Relaxed structures from a DFT study of the gas-phase silylation AlH(CH3)2 + SiH2Cl2 → AlH(SiHCl2)(CH3) + CH4

They can include metastable forms and fragments. Learned potentials proposed many of the starting structures.

A free molecule (1 Al, 1 C, 2 Cl, 5 H and 1 Si atoms, singlet), relaxed in ωB97X-D3(BJ):
10
pbc="F F F"
Al -0.372 -0.369 -0.875
C 0.4 1.392 -1.154
H -0.401 2.154 -1.135
H 0.893 1.476 -2.136
H 1.128 1.663 -0.373
Cl 1.721 -1.031 2.069
Si -0.21 -1.292 1.378
H -0.562 -2.698 1.688
Cl -1.459 -0.128 2.551
H -1.138 -1.168 -2.013

The reactants' complex (1 Al, 2 C, 2 Cl, 9 H and 1 Si atoms, singlet), relaxed in ωB97X-D3(BJ):
15
pbc="F F F"
Al 0.433 0.17 -0.503
C 2.294 -0.369 -0.269
H 2.387 -1.35 0.226
H 2.86 0.364 0.331
H 2.807 -0.448 -1.244
C -0.128 1.978 -0.983
H 0.407 2.743 -0.395
H 0.081 2.189 -2.047
H -1.209 2.134 -0.83
H -0.624 -1.007 -0.843
Cl -0.441 -0.005 1.831
Si -1.871 -1.359 1.091
H -1.23 -2.628 0.739
H -2.75 -0.677 0.137
Cl -3.017 -1.736 2.758
